Relaxed point defects in KAgLa2Te4 (P2/m)

Each is one defect in a periodic cell, named by the atoms that it adds and removes. Nearby atoms may have rearranged, and its site needn't be the most stable one. Unless it was free, the lattice is the bulk crystal's, which may come from another functional.

One Te vacancy (Ag8K8La16Te31, charge +2), relaxed in r2SCAN+rVV10:
63
Lattice="8.0443 -9.3041 -0.0601 8.0443 9.3041 -0.0601 -2.7944 0 15.3464" pbc="T T T"
Ag 10.303 0 0.581
Ag 9.269 -4.678 0.908
Ag 9.267 4.677 0.909
Ag 1.125 0.001 0.974
Te 14.524 0 1.707
Te 6.583 -4.576 1.766
Te 10.667 -2.386 1.771
Te 2.597 -2.286 1.756
Te 2.598 2.287 1.756
Te 10.666 2.386 1.77
Te 6.582 4.576 1.767
La 7.907 -6.989 3.473
La 7.907 6.989 3.472
La 3.954 -4.592 3.583
La 8.084 -2.52 3.648
La 11.955 0 3.605
La 8.084 2.518 3.649
La 3.954 4.592 3.584
La 3.678 0 3.661
Te 5.33 -2.228 5.268
Te 9.209 -0.002 5.264
Te 5.33 2.228 5.268
Te 5.276 -6.945 5.355
Te 9.339 -4.728 5.366
Te 1.174 0 5.42
Te 9.339 4.727 5.367
Te 5.277 6.944 5.356
K 6.631 -4.646 7.638
K 10.655 -2.318 7.606
K 14.644 0 7.597
K 10.655 2.316 7.607
K 6.631 4.645 7.639
K 2.64 -2.291 7.694
K 6.637 -0.001 7.666
K 2.64 2.292 7.693
Te 12.012 -0.001 9.837
Te 7.985 -6.972 9.893
Te 3.96 -4.67 9.884
Te 7.995 -2.334 9.884
Te 3.977 0.001 9.928
Te 7.996 2.331 9.886
Te 3.961 4.669 9.885
Te 7.985 6.972 9.893
La 9.374 -4.654 11.645
La 9.39 -0.004 11.627
La 9.374 4.653 11.644
La 5.296 -6.987 11.723
La 5.304 -2.386 11.682
La 1.287 0 11.692
La 5.305 2.385 11.684
La 5.297 6.985 11.724
Te 6.683 -0.002 13.385
Te 6.728 -4.665 13.458
Te 10.641 -2.325 13.503
Te -1.335 0 13.522
Te 10.64 2.322 13.502
Te 6.73 4.662 13.459
Te 2.598 -2.336 13.604
Te 2.599 2.334 13.606
Ag 3.991 -0.001 13.845
Ag 12.056 0 14.215
Ag 4.036 -4.67 14.254
Ag 4.038 4.668 14.255

One Te vacancy (Ag8K8La16Te31, charge -2), loosely relaxed in r2SCAN+rVV10:
63
Lattice="8.0443 -9.3041 -0.0601 8.0443 9.3041 -0.0601 -2.7944 0 15.3464" pbc="T T T"
Ag 9.236 0.019 0.914
Ag 9.235 4.625 0.916
Ag 9.584 -5.229 1.447
Ag 1.48 0.53 1.493
Te 10.722 -2.24 1.606
Te 6.486 -4.733 1.724
Te 2.691 -2.425 1.651
Te 14.488 0.068 1.663
Te 10.633 2.323 1.693
Te 6.548 -0.039 1.757
Te 6.551 4.701 1.758
La 8.06 7.163 3.342
La 8.048 -2.488 3.359
La 8.065 -6.99 3.49
La 3.821 -0.058 3.477
La 11.966 0.016 3.53
La 7.947 2.33 3.466
La 3.847 4.739 3.508
La 3.927 -4.664 3.571
Te 5.182 2.327 5.219
Te 5.306 -2.322 5.279
Te 9.224 -0.033 5.285
Te 9.23 4.691 5.275
Te 5.322 6.995 5.303
Te 5.315 -6.974 5.374
Te 9.34 -4.634 5.427
Te 1.304 -0.015 5.495
K 10.681 -2.28 7.544
K 6.583 -0.001 7.545
K 10.646 2.326 7.5
K 6.597 4.653 7.545
K 6.65 -4.641 7.579
K 2.638 -2.375 7.602
K -1.39 0.001 7.648
K 2.629 2.329 7.655
Te 12.044 0.026 9.838
Te 7.99 2.326 9.829
Te 7.995 -6.975 9.901
Te 4.003 -4.678 9.897
Te 7.989 -2.325 9.875
Te 3.957 -0.04 9.913
Te 3.961 4.695 9.911
Te 7.989 6.98 9.876
La 9.38 0.004 11.614
La 9.381 4.647 11.614
La 9.338 -4.643 11.681
La 1.291 -0.007 11.742
La 5.293 2.327 11.676
La 5.348 -6.978 11.796
La 5.336 -2.372 11.766
La 5.336 7.027 11.765
Te 6.728 0.021 13.41
Te 10.635 2.325 13.436
Te 6.726 4.629 13.409
Te 2.62 -2.339 13.511
Te 10.665 -2.313 13.45
Te 2.633 2.326 13.529
Te 6.739 -4.675 13.587
Te -1.306 0.024 13.651
Ag 4.029 -4.665 14.305
Ag 4.044 -0.012 14.302
Ag 12.076 0.017 14.255
Ag 4.042 4.665 14.303

One Te vacancy (Ag8K8La16Te31, charge +1, atomic moments summing to 0.3 μB), loosely relaxed in r2SCAN+rVV10:
63
Lattice="8.0443 -9.3041 -0.0601 8.0443 9.3041 -0.0601 -2.7944 0 15.3464" pbc="T T T"
Ag 10.495 -0.001 0.531
Ag 9.25 -4.694 0.929
Ag 9.251 4.692 0.926
Ag 1.146 0 0.998
Te 2.618 -2.305 1.743
Te 14.558 -0.001 1.72
Te 2.619 2.306 1.739
Te 6.553 -4.618 1.764
Te 10.667 -2.386 1.752
Te 10.668 2.384 1.753
Te 6.555 4.609 1.763
La 7.948 -6.979 3.488
La 7.973 -2.355 3.527
La 7.972 2.338 3.524
La 7.945 6.973 3.485
La 3.93 -4.622 3.608
La 3.896 0.001 3.572
La 11.958 0 3.61
La 3.932 4.622 3.605
Te 9.278 -4.636 5.321
Te 5.294 -2.295 5.332
Te 9.267 -0.004 5.314
Te 5.295 2.296 5.329
Te 9.274 4.627 5.318
Te 5.301 -6.959 5.37
Te 1.286 -0.001 5.359
Te 5.3 6.96 5.368
K 6.638 -4.641 7.632
K 2.611 -2.324 7.65
K 10.651 -2.318 7.586
K 6.632 0.002 7.643
K 10.651 2.319 7.586
K 6.635 4.64 7.628
K -1.388 0.001 7.683
K 2.611 2.322 7.652
Te 12.015 0.002 9.829
Te 7.985 -6.979 9.897
Te 3.953 -4.662 9.895
Te 7.977 -2.335 9.903
Te 3.962 -0.002 9.929
Te 7.977 2.337 9.902
Te 3.951 4.665 9.892
Te 7.986 6.974 9.894
La 9.375 0.001 11.63
La 5.296 -6.986 11.718
La 9.361 -4.653 11.662
La 5.28 -2.367 11.711
La 1.303 -0.006 11.708
La 5.278 2.367 11.703
La 9.364 4.653 11.662
La 5.295 6.988 11.717
Te 6.652 0.004 13.396
Te 6.712 -4.663 13.457
Te 10.646 -2.314 13.487
Te -1.337 -0.003 13.517
Te 10.643 2.317 13.49
Te 6.713 4.662 13.456
Te 2.59 -2.328 13.619
Te 2.591 2.33 13.611
Ag 3.976 0.002 14.112
Ag 12.063 0.005 14.234
Ag 4.023 -4.674 14.274
Ag 4.023 4.677 14.269

One Te vacancy (Ag8K8La16Te31, charge -1, atomic moments summing to 0.5 μB), loosely relaxed in r2SCAN+rVV10:
63
Lattice="8.0443 -9.3041 -0.0601 8.0443 9.3041 -0.0601 -2.7944 0 15.3464" pbc="T T T"
Ag 9.249 -0.024 0.92
Ag 9.251 4.677 0.919
Ag 9.686 -5.597 1.212
Ag 1.618 0.9 1.275
Te 10.64 -2.346 1.63
Te 10.636 2.328 1.639
Te 2.598 -2.302 1.685
Te 14.66 0.043 1.693
Te 6.626 -4.695 1.753
Te 6.547 0.002 1.764
Te 6.549 4.661 1.763
La 7.999 -2.376 3.441
La 11.978 -0.003 3.424
La 8.002 7.036 3.44
La 3.937 -4.644 3.482
La 3.854 -0.029 3.504
La 7.972 2.329 3.486
La 3.859 4.697 3.511
La 8.012 -6.977 3.558
Te 5.264 -6.978 5.325
Te 5.269 -2.318 5.282
Te 9.293 -0.009 5.291
Te 5.207 2.329 5.251
Te 9.293 4.667 5.29
Te 5.275 6.978 5.288
Te 9.335 -4.629 5.378
Te 1.293 -0.016 5.442
K 14.68 0.004 7.527
K 10.655 2.328 7.537
K 6.634 -4.654 7.585
K 2.625 -2.352 7.63
K 10.669 -2.295 7.568
K 6.613 -0.009 7.564
K 6.614 4.663 7.565
K 2.625 2.328 7.664
Te 12.037 0.018 9.841
Te 7.975 2.326 9.845
Te 7.983 -6.978 9.898
Te 3.992 -4.668 9.902
Te 7.972 -2.336 9.884
Te 3.96 -0.039 9.921
Te 3.96 4.693 9.92
Te 7.972 6.989 9.883
La 9.371 0.002 11.625
La 9.368 4.65 11.623
La 9.334 -4.65 11.685
La 1.289 -0.004 11.746
La 5.284 2.324 11.692
La 5.33 -6.978 11.793
La 5.321 -2.372 11.781
La 5.321 7.026 11.78
Te 6.718 0.019 13.428
Te 6.715 4.632 13.425
Te 2.603 -2.339 13.541
Te 10.646 -2.315 13.48
Te 2.618 2.325 13.547
Te 10.623 2.327 13.458
Te 6.732 -4.69 13.6
Te -1.316 0.037 13.658
Ag 12.051 0.015 14.24
Ag 4.011 -4.669 14.3
Ag 4.028 -0.014 14.29
Ag 4.025 4.664 14.289

One K vacancy (Ag8K7La16Te32, charge -1), relaxed in r2SCAN+rVV10:
63
Lattice="8.0443 -9.3041 -0.0601 8.0443 9.3041 -0.0601 -2.7944 0 15.3464" pbc="T T T"
Ag 9.262 -4.647 0.929
Ag 9.257 0.001 0.927
Ag 9.262 4.654 0.929
Ag 1.215 0.003 0.988
Te 2.628 -2.323 1.741
Te 10.665 -2.32 1.686
Te 14.608 0.002 1.71
Te 2.627 2.33 1.74
Te 10.664 2.325 1.686
Te 6.571 -4.645 1.775
Te 6.566 0.003 1.779
Te 6.57 4.652 1.774
La 7.974 -6.987 3.523
La 7.974 -2.326 3.506
La 11.979 0.003 3.542
La 7.972 2.331 3.506
La 7.974 6.988 3.52
La 3.924 -4.662 3.583
La 3.895 0.004 3.591
La 3.925 4.666 3.583
Te 5.302 -6.986 5.327
Te 9.318 -4.638 5.337
Te 9.304 0.002 5.332
Te 9.316 4.642 5.337
Te 5.304 6.99 5.326
Te 5.291 -2.328 5.352
Te 1.248 -0.002 5.381
Te 5.29 2.333 5.354
K 6.647 -4.718 7.608
K 2.567 -2.29 7.639
K 10.731 -2.29 7.577
K 6.647 0.002 7.608
K 2.564 2.292 7.639
K 10.729 2.296 7.576
K 6.646 4.722 7.607
Te 12.045 0.004 9.834
Te 7.991 -6.987 9.893
Te 3.981 -4.64 9.881
Te 8.006 -2.329 9.866
Te 3.99 0.003 9.885
Te 8.005 2.333 9.866
Te 3.981 4.64 9.881
Te 7.991 6.989 9.891
La 9.374 -4.666 11.639
La 9.404 0.001 11.63
La 9.375 4.668 11.637
La 5.317 -6.988 11.695
La 5.319 -2.326 11.713
La 1.318 0.001 11.679
La 5.32 2.329 11.712
La 5.319 6.992 11.696
Te 6.722 -4.649 13.446
Te 6.732 0.002 13.44
Te 6.725 4.652 13.446
Te 2.632 -2.32 13.534
Te 10.668 -2.327 13.477
Te -1.315 0.004 13.507
Te 2.633 2.323 13.535
Te 10.667 2.329 13.477
Ag 12.078 0.002 14.231
Ag 4.031 -4.649 14.293
Ag 4.042 0.001 14.293
Ag 4.033 4.652 14.293

One Ag vacancy (Ag7K8La16Te32, charge -1), loosely relaxed in r2SCAN+rVV10:
63
Lattice="8.0443 -9.3041 -0.0601 8.0443 9.3041 -0.0601 -2.7944 0 15.3464" pbc="T T T"
Ag 9.295 -4.676 0.94
Ag 9.271 0.001 0.929
Ag 9.277 4.676 0.936
Te 10.671 -2.324 1.681
Te 14.646 0.004 1.717
Te 10.669 2.329 1.679
Te 6.584 -4.634 1.774
Te 2.611 -2.311 1.771
Te 6.582 0 1.776
Te 2.615 2.311 1.77
Te 6.578 4.639 1.775
La 7.999 -6.992 3.468
La 7.995 -2.326 3.508
La 3.886 0.001 3.542
La 12.002 0.003 3.491
La 7.993 2.325 3.51
La 7.995 6.997 3.467
La 3.91 -4.627 3.553
La 3.904 4.626 3.561
Te 5.311 -6.975 5.344
Te 9.305 -4.651 5.34
Te 5.304 -2.317 5.346
Te 9.316 0 5.335
Te 5.304 2.315 5.349
Te 9.311 4.655 5.332
Te 5.312 6.978 5.343
Te 1.265 -0.001 5.4
K 6.645 -4.652 7.6
K 2.627 -2.326 7.629
K 10.676 -2.327 7.563
K 6.642 -0.001 7.605
K 2.625 2.324 7.627
K 10.675 2.328 7.564
K 6.648 4.652 7.596
K -1.392 0 7.665
Te 12.018 -0.001 9.819
Te 8.003 -6.97 9.872
Te 3.986 -4.664 9.889
Te 8 -2.324 9.874
Te 3.957 0 9.895
Te 7.998 2.323 9.875
Te 3.985 4.66 9.887
Te 8.004 6.964 9.871
La 9.381 -4.652 11.645
La 9.387 -0.001 11.649
La 9.386 4.648 11.646
La 5.3 -2.329 11.713
La 1.276 -0.004 11.741
La 5.3 2.326 11.714
La 5.333 7.014 11.748
La 5.333 -7.016 11.751
Te 6.727 -4.644 13.444
Te 6.722 -0.002 13.436
Te 6.729 4.641 13.44
Te 2.624 -2.331 13.537
Te 10.663 -2.329 13.473
Te 2.623 2.329 13.535
Te 10.664 2.324 13.473
Te -1.328 -0.002 13.573
Ag 4.034 -4.658 14.297
Ag 4.03 0 14.296
Ag 12.08 -0.01 14.264
Ag 4.039 4.654 14.297

One La vacancy (Ag8K8La15Te32, charge -3), loosely relaxed in r2SCAN+rVV10:
63
Lattice="8.0443 -9.3041 -0.0601 8.0443 9.3041 -0.0601 -2.7944 0 15.3464" pbc="T T T"
Ag 9.296 -4.722 0.997
Ag 1.221 0.001 1.041
Ag 9.19 0.001 1.021
Ag 9.296 4.726 0.996
Te 10.657 -2.333 1.694
Te 14.592 0.001 1.71
Te 10.655 2.337 1.693
Te 6.569 -4.686 1.777
Te 2.624 -2.3 1.794
Te 6.513 0.002 1.815
Te 2.621 2.303 1.795
Te 6.569 4.69 1.776
La 8.058 -7.031 3.534
La 7.894 -2.303 3.499
La 11.927 0.001 3.494
La 7.892 2.308 3.498
La 8.056 7.032 3.534
La 3.913 -4.556 3.578
La 3.915 4.557 3.576
Te 5.251 -6.991 5.326
Te 9.316 -4.652 5.34
Te 9.308 0.001 5.346
Te 9.316 4.655 5.343
Te 5.249 6.992 5.326
Te 5.38 -2.456 5.399
Te 5.379 2.46 5.401
Te 1.127 0.002 5.465
K 2.671 -2.272 7.519
K 10.657 -2.337 7.531
K 6.579 0.002 7.485
K 14.612 0.001 7.519
K 2.671 2.275 7.518
K 10.657 2.339 7.531
K 6.675 -4.73 7.575
K 6.675 4.734 7.574
Te 12.007 0.001 9.836
Te 8.029 -6.997 9.874
Te 3.98 -4.643 9.878
Te 8.005 -2.324 9.857
Te 3.986 0.001 9.89
Te 8.001 2.325 9.858
Te 3.982 4.646 9.879
Te 8.028 6.996 9.873
La 9.375 -4.656 11.633
La 9.356 -0.001 11.634
La 9.375 4.656 11.632
La 5.331 -6.972 11.709
La 5.331 -2.32 11.709
La 1.345 -0.001 11.712
La 5.327 2.322 11.711
La 5.332 6.973 11.709
Te 6.727 -4.646 13.429
Te 10.68 -2.328 13.447
Te 6.731 0.001 13.439
Te 10.679 2.325 13.446
Te 6.727 4.646 13.429
Te 2.643 -2.326 13.509
Te -1.317 0 13.493
Te 2.641 2.325 13.51
Ag 4.048 -4.65 14.34
Ag 12.094 -0.001 14.269
Ag 4.049 4.647 14.34
Ag 4.048 -0.003 14.396

One La vacancy (Ag8K8La15Te32, charge -2, atomic moments summing to 0.6 μB), relaxed in r2SCAN+rVV10:
63
Lattice="8.0443 -9.3041 -0.0601 8.0443 9.3041 -0.0601 -2.7944 0 15.3464" pbc="T T T"
Ag 9.294 -4.722 0.979
Ag 1.229 0.008 1.023
Ag 9.166 0.001 1.016
Ag 9.3 4.732 0.985
Te 10.649 -2.333 1.67
Te 14.601 0.001 1.698
Te 10.649 2.334 1.674
Te 6.578 -4.682 1.762
Te 2.629 -2.293 1.793
Te 6.495 -0.005 1.821
Te 2.631 2.307 1.781
Te 6.575 4.684 1.763
La 8.04 -7.037 3.538
La 7.911 -2.308 3.508
La 11.941 0.001 3.488
La 7.9 2.307 3.501
La 8.041 7.035 3.537
La 3.915 -4.572 3.575
La 3.927 4.579 3.578
Te 5.255 -6.981 5.321
Te 9.312 -4.649 5.335
Te 9.314 0.004 5.339
Te 9.311 4.654 5.335
Te 5.256 6.995 5.324
Te 5.37 -2.449 5.383
Te 1.149 0.005 5.446
Te 5.363 2.451 5.386
K 2.666 -2.273 7.537
K 10.662 -2.337 7.544
K 6.582 0.001 7.501
K 14.63 0.002 7.527
K 2.665 2.278 7.538
K 10.661 2.341 7.544
K 6.672 -4.721 7.59
K 6.67 4.725 7.588
Te 12.013 -0.001 9.834
Te 8.029 -6.997 9.877
Te 3.982 -4.643 9.884
Te 8 -2.328 9.865
Te 3.989 0.001 9.899
Te 7.999 2.325 9.863
Te 3.981 4.641 9.882
Te 8.027 6.996 9.877
La 9.381 -4.657 11.638
La 9.359 -0.001 11.638
La 9.377 4.655 11.639
La 5.329 -6.978 11.71
La 5.324 -2.323 11.719
La 1.347 -0.002 11.717
La 5.326 2.323 11.72
La 5.328 6.972 11.714
Te 6.731 -4.658 13.441
Te 6.73 4.65 13.44
Te 2.639 -2.326 13.522
Te 10.676 -2.326 13.451
Te -1.314 -0.004 13.504
Te 6.728 -0.002 13.451
Te 2.639 2.323 13.522
Te 10.677 2.325 13.45
Ag 12.088 0 14.248
Ag 4.043 -4.651 14.315
Ag 4.044 4.65 14.318
Ag 4.039 -0.001 14.394

One interstitial Te atom (Ag8K8La16Te33, charge -2), relaxed in r2SCAN+rVV10:
65
Lattice="8.0443 -9.3041 -0.0601 8.0443 9.3041 -0.0601 -2.7944 0 15.3464" pbc="T T T"
Te 7.985 6.926 -0.059
Ag 9.32 -4.657 0.939
Ag 9.314 0.002 0.94
Ag 9.481 4.644 0.925
Ag 1.38 0.013 1.007
Te 10.717 -2.326 1.727
Te 6.631 -4.64 1.803
Te 6.628 -0.015 1.809
Te 14.544 0.343 1.788
Te 2.68 2.338 1.818
Te 10.721 2.315 1.753
Te 3.057 -2.305 1.857
Te 6.472 4.278 1.868
La 8.004 6.96 3.108
La 8.024 -2.326 3.537
La 8.043 -6.94 3.616
La 12.008 0.007 3.582
La 8.039 2.282 3.624
La 3.978 -4.661 3.681
La 3.976 0.018 3.698
La 3.958 4.646 3.658
Te 1.245 -0.084 5.338
Te 9.296 4.729 5.274
Te 5.435 6.983 5.26
Te 9.347 -4.609 5.422
Te 5.362 -2.328 5.434
Te 9.36 -0.052 5.417
Te 5.334 -6.985 5.456
Te 5.335 2.338 5.474
K 6.643 -4.649 7.618
K 2.528 -2.329 7.626
K 10.753 -2.328 7.616
K 6.643 -0.008 7.618
K 10.668 2.322 7.59
K 6.64 4.724 7.617
K 6.638 9.243 7.617
K 2.616 2.324 7.655
Te 7.942 -6.996 9.776
Te 3.943 -4.612 9.818
Te 7.922 -2.327 9.792
Te 3.93 -0.047 9.82
Te 7.942 2.342 9.761
Te 12.044 -0.086 9.906
Te 3.989 4.727 9.962
Te 7.843 6.979 9.974
La 9.302 -4.662 11.548
La 9.305 0.018 11.536
La 5.252 -6.948 11.629
La 1.274 -0.001 11.644
La 5.251 2.287 11.62
La 9.33 4.644 11.569
La 5.269 -2.327 11.7
La 5.261 6.958 12.138
Te 6.651 -4.644 13.432
Te 10.178 -2.313 13.362
Te 6.649 -0.012 13.432
Te 10.608 2.331 13.419
Te 6.829 4.287 13.377
Te 2.57 -2.329 13.503
Te -1.245 0.331 13.463
Te 2.555 2.312 13.477
Ag 11.923 0.032 14.237
Ag 3.964 -4.66 14.292
Ag 3.962 0.004 14.298
Ag 3.885 4.572 14.308

One interstitial Te atom (Ag8K8La16Te33, charge -1, atomic moments summing to 0.7 μB), loosely relaxed in r2SCAN+rVV10:
65
Lattice="8.0443 -9.3041 -0.0601 8.0443 9.3041 -0.0601 -2.7944 0 15.3464" pbc="T T T"
Te 8.035 6.943 -0.044
Ag 9.345 -4.668 0.937
Ag 9.34 0.015 0.935
Ag 1.467 -0.001 1.045
Ag 9.545 4.656 0.961
Te 10.74 -2.325 1.701
Te 14.646 0.314 1.734
Te 10.778 2.314 1.746
Te 6.657 -4.652 1.802
Te 6.653 -0.003 1.803
Te 2.74 2.342 1.804
Te 6.579 4.324 1.8
Te 3.082 -2.31 1.869
La 8.059 6.969 3.158
La 8.047 -2.326 3.514
La 12.053 -0.004 3.54
La 8.091 -6.937 3.59
La 8.084 2.282 3.591
La 4.001 4.656 3.608
La 4.028 -4.663 3.686
La 4.024 0.024 3.697
Te 5.466 6.976 5.248
Te 1.283 -0.072 5.346
Te 9.334 4.715 5.284
Te 5.371 -7.009 5.429
Te 9.392 -4.61 5.387
Te 5.387 -2.326 5.439
Te 9.399 -0.045 5.382
Te 5.373 2.362 5.439
K 6.645 -4.666 7.619
K 2.539 -2.331 7.635
K 10.741 -2.327 7.603
K 6.645 0.008 7.616
K 2.616 2.324 7.646
K 10.667 2.319 7.588
K 6.645 4.723 7.622
K 6.641 9.234 7.62
Te 7.912 -7.018 9.809
Te 3.892 -4.619 9.849
Te 7.895 -2.328 9.795
Te 3.883 -0.047 9.847
Te 7.913 2.353 9.8
Te 12 -0.073 9.898
Te 3.95 4.712 9.951
Te 7.827 6.975 9.983
La 9.253 -4.669 11.544
La 9.257 0.013 11.543
La 5.197 2.278 11.642
La 9.277 4.653 11.628
La 5.201 -6.944 11.653
La 5.241 -2.329 11.722
La 1.226 -0.014 11.695
La 5.233 6.964 12.082
Te 6.631 -4.656 13.432
Te 10.21 -2.327 13.369
Te 6.631 0 13.431
Te 10.547 2.34 13.432
Te 6.695 4.315 13.43
Te 2.545 -2.329 13.532
Te -1.362 0.304 13.511
Te 2.497 2.305 13.488
Ag 11.8 -0.012 14.196
Ag 3.942 -4.668 14.296
Ag 3.944 0.013 14.299
Ag 3.756 4.641 14.265

One interstitial Te atom (Ag8K8La16Te33, charge -3, atomic moments summing to 0.5 μB), relaxed in r2SCAN+rVV10:
65
Lattice="8.0443 -9.3041 -0.0601 8.0443 9.3041 -0.0601 -2.7944 0 15.3464" pbc="T T T"
Te 8.058 6.926 -0.05
Ag 9.327 -4.661 0.944
Ag 9.323 0.003 0.945
Ag 9.665 4.737 0.915
Ag 1.534 -0.078 1.01
Te 10.702 -2.328 1.743
Te 6.64 -4.649 1.801
Te 3.248 -2.304 1.806
Te 6.638 -0.006 1.804
Te 14.496 0.317 1.759
Te 2.677 2.337 1.818
Te 10.716 2.315 1.752
Te 6.415 4.306 1.843
La 8.053 6.959 3.071
La 8.007 -2.326 3.542
La 8.023 -6.98 3.579
La 12.008 0.003 3.591
La 8.019 2.323 3.584
La 3.96 -4.659 3.676
La 3.961 0.022 3.692
La 3.953 4.65 3.677
Te 1.242 -0.091 5.343
Te 9.295 4.732 5.285
Te 5.445 6.982 5.266
Te 9.313 -4.632 5.417
Te 9.328 -0.027 5.406
Te 5.338 -6.989 5.455
Te 5.348 -2.326 5.452
Te 5.343 2.342 5.473
K 6.64 -4.652 7.621
K 2.53 -2.327 7.642
K 10.743 -2.327 7.593
K 6.641 -0.007 7.621
K 10.665 2.321 7.588
K 6.644 4.719 7.621
K 6.639 9.244 7.62
K 2.616 2.321 7.651
Te 7.942 -6.992 9.78
Te 3.961 -4.628 9.82
Te 7.934 -2.329 9.793
Te 3.948 -0.031 9.828
Te 7.939 2.333 9.767
Te 12.038 -0.093 9.892
Te 3.99 4.731 9.947
Te 7.838 6.977 9.969
La 9.328 -4.664 11.563
La 1.27 -0.002 11.641
La 9.327 0.016 11.554
La 5.255 2.315 11.649
La 9.327 4.643 11.564
La 5.259 -6.977 11.651
La 5.273 -2.328 11.696
La 5.233 6.961 12.163
Te 6.646 -4.647 13.433
Te 10.06 -2.316 13.437
Te 6.642 -0.01 13.432
Te 10.612 2.337 13.42
Te 6.856 4.299 13.386
Te 2.576 -2.33 13.493
Te -1.217 0.324 13.476
Te 2.555 2.308 13.484
Ag 11.754 -0.083 14.224
Ag 3.959 -4.658 14.289
Ag 3.956 0.002 14.292
Ag 3.675 4.713 14.306

One interstitial K atom (Ag8K9La16Te32, charge +1), loosely relaxed in r2SCAN+rVV10:
65
Lattice="8.0443 -9.3041 -0.0601 8.0443 9.3041 -0.0601 -2.7944 0 15.3464" pbc="T T T"
K 12.07 -4.642 -0.092
Ag 9.037 -4.655 0.934
Ag 9.238 0.008 0.928
Ag 9.323 4.655 0.914
Ag 1.195 -0.004 0.985
Te 14.587 -0.012 1.714
Te 10.669 2.31 1.695
Te 6.445 -4.648 1.797
Te 10.567 -2.353 1.791
Te 2.625 -2.306 1.753
Te 6.543 0.016 1.779
Te 2.526 2.358 1.847
Te 6.64 4.652 1.853
La 7.89 -6.973 3.545
La 7.889 -2.326 3.548
La 11.945 0.001 3.532
La 7.996 2.301 3.536
La 7.995 7.005 3.533
La 3.861 -4.648 3.614
La 3.9 0.002 3.593
La 3.902 4.652 3.765
Te 9.3 -0.025 5.348
Te 5.248 -6.982 5.371
Te 9.258 -4.651 5.377
Te 5.246 -2.319 5.374
Te 1.253 0.027 5.405
Te 5.304 2.305 5.379
Te 9.292 4.654 5.358
Te 5.306 6.999 5.375
K 6.62 -4.652 7.613
K 2.628 -2.314 7.641
K 10.674 -2.32 7.581
K 6.65 0.001 7.614
K 2.628 2.32 7.641
K 10.672 2.317 7.582
K 6.684 4.653 7.612
K -1.394 0 7.67
Te 8.001 -7.002 9.845
Te 8.001 -2.303 9.847
Te 12.045 -0.025 9.815
Te 4.046 4.652 9.847
Te 4.008 -4.649 9.866
Te 4.002 0.027 9.878
Te 8.054 2.32 9.851
Te 8.058 6.985 9.85
La 9.401 -4.655 11.46
La 9.403 0.002 11.632
La 9.44 4.652 11.611
La 5.306 -7.005 11.687
La 5.307 -2.299 11.691
La 1.359 0 11.693
La 5.411 2.328 11.681
La 5.413 6.978 11.675
Te 6.661 -4.654 13.37
Te 10.779 -2.355 13.371
Te 6.76 -0.014 13.449
Te 2.732 2.355 13.439
Te 6.856 4.655 13.427
Te 2.633 -2.309 13.529
Te -1.285 0.013 13.506
Te 10.676 2.308 13.468
Ag 12.106 0.009 14.235
Ag 3.977 -4.652 14.311
Ag 4.064 -0.006 14.3
Ag 4.264 4.649 14.292

One interstitial Ag atom (Ag9K8La16Te32, charge +1), relaxed in r2SCAN+rVV10:
65
Lattice="8.0443 -9.3041 -0.0601 8.0443 9.3041 -0.0601 -2.7944 0 15.3464" pbc="T T T"
Ag 9.24 -4.703 0.91
Ag 9.245 0.038 0.907
Ag 9.292 4.647 0.92
Ag 13.296 -2.335 0.963
Ag 1.252 -0.002 0.973
Te 10.614 -2.333 1.683
Te 14.627 0.034 1.706
Te 10.678 2.32 1.698
Te 6.573 -4.674 1.782
Te 2.625 -2.331 1.752
Te 6.574 0.008 1.782
Te 2.633 2.32 1.756
Te 6.582 4.601 1.769
La 7.935 -2.334 3.528
La 8.007 6.97 3.534
La 8.001 -6.959 3.551
La 3.923 -4.656 3.586
La 3.923 -0.006 3.586
La 11.959 0.012 3.55
La 8 2.294 3.551
La 3.913 4.625 3.613
Te 5.3 -6.985 5.348
Te 9.315 -4.646 5.342
Te 5.298 -2.332 5.345
Te 9.316 -0.02 5.341
Te 5.301 2.319 5.349
Te 9.317 4.645 5.337
Te 5.296 6.972 5.331
Te 1.271 -0.007 5.396
K 6.643 -4.655 7.622
K 2.632 -2.329 7.65
K 10.673 -2.33 7.594
K 6.645 -0.003 7.621
K 10.673 2.324 7.594
K 6.642 4.654 7.616
K 6.642 9.296 7.615
K 2.629 2.321 7.652
Te 12.02 -0.012 9.834
Te 7.989 -6.999 9.87
Te 3.985 -4.652 9.889
Te 8.002 -2.327 9.882
Te 3.986 -0.001 9.889
Te 7.986 2.344 9.872
Te 3.976 4.659 9.895
Te 8.006 6.976 9.875
La 9.357 -4.692 11.614
La 9.358 0.037 11.614
La 9.391 4.657 11.644
La 5.305 -6.979 11.713
La 5.308 -2.326 11.72
La 1.348 -0.008 11.701
La 5.303 2.324 11.717
La 5.345 6.977 11.694
Te 6.731 -4.658 13.446
Te 10.661 -2.326 13.438
Te 6.733 0.002 13.445
Te 6.733 4.655 13.448
Te -1.308 -0.007 13.504
Te 2.608 2.321 13.55
Te 10.654 2.327 13.491
Te 2.623 -2.327 13.55
Ag 12.102 0.034 14.183
Ag 4.047 4.623 14.242
Ag 4.032 -4.653 14.288
Ag 4.034 0.001 14.29
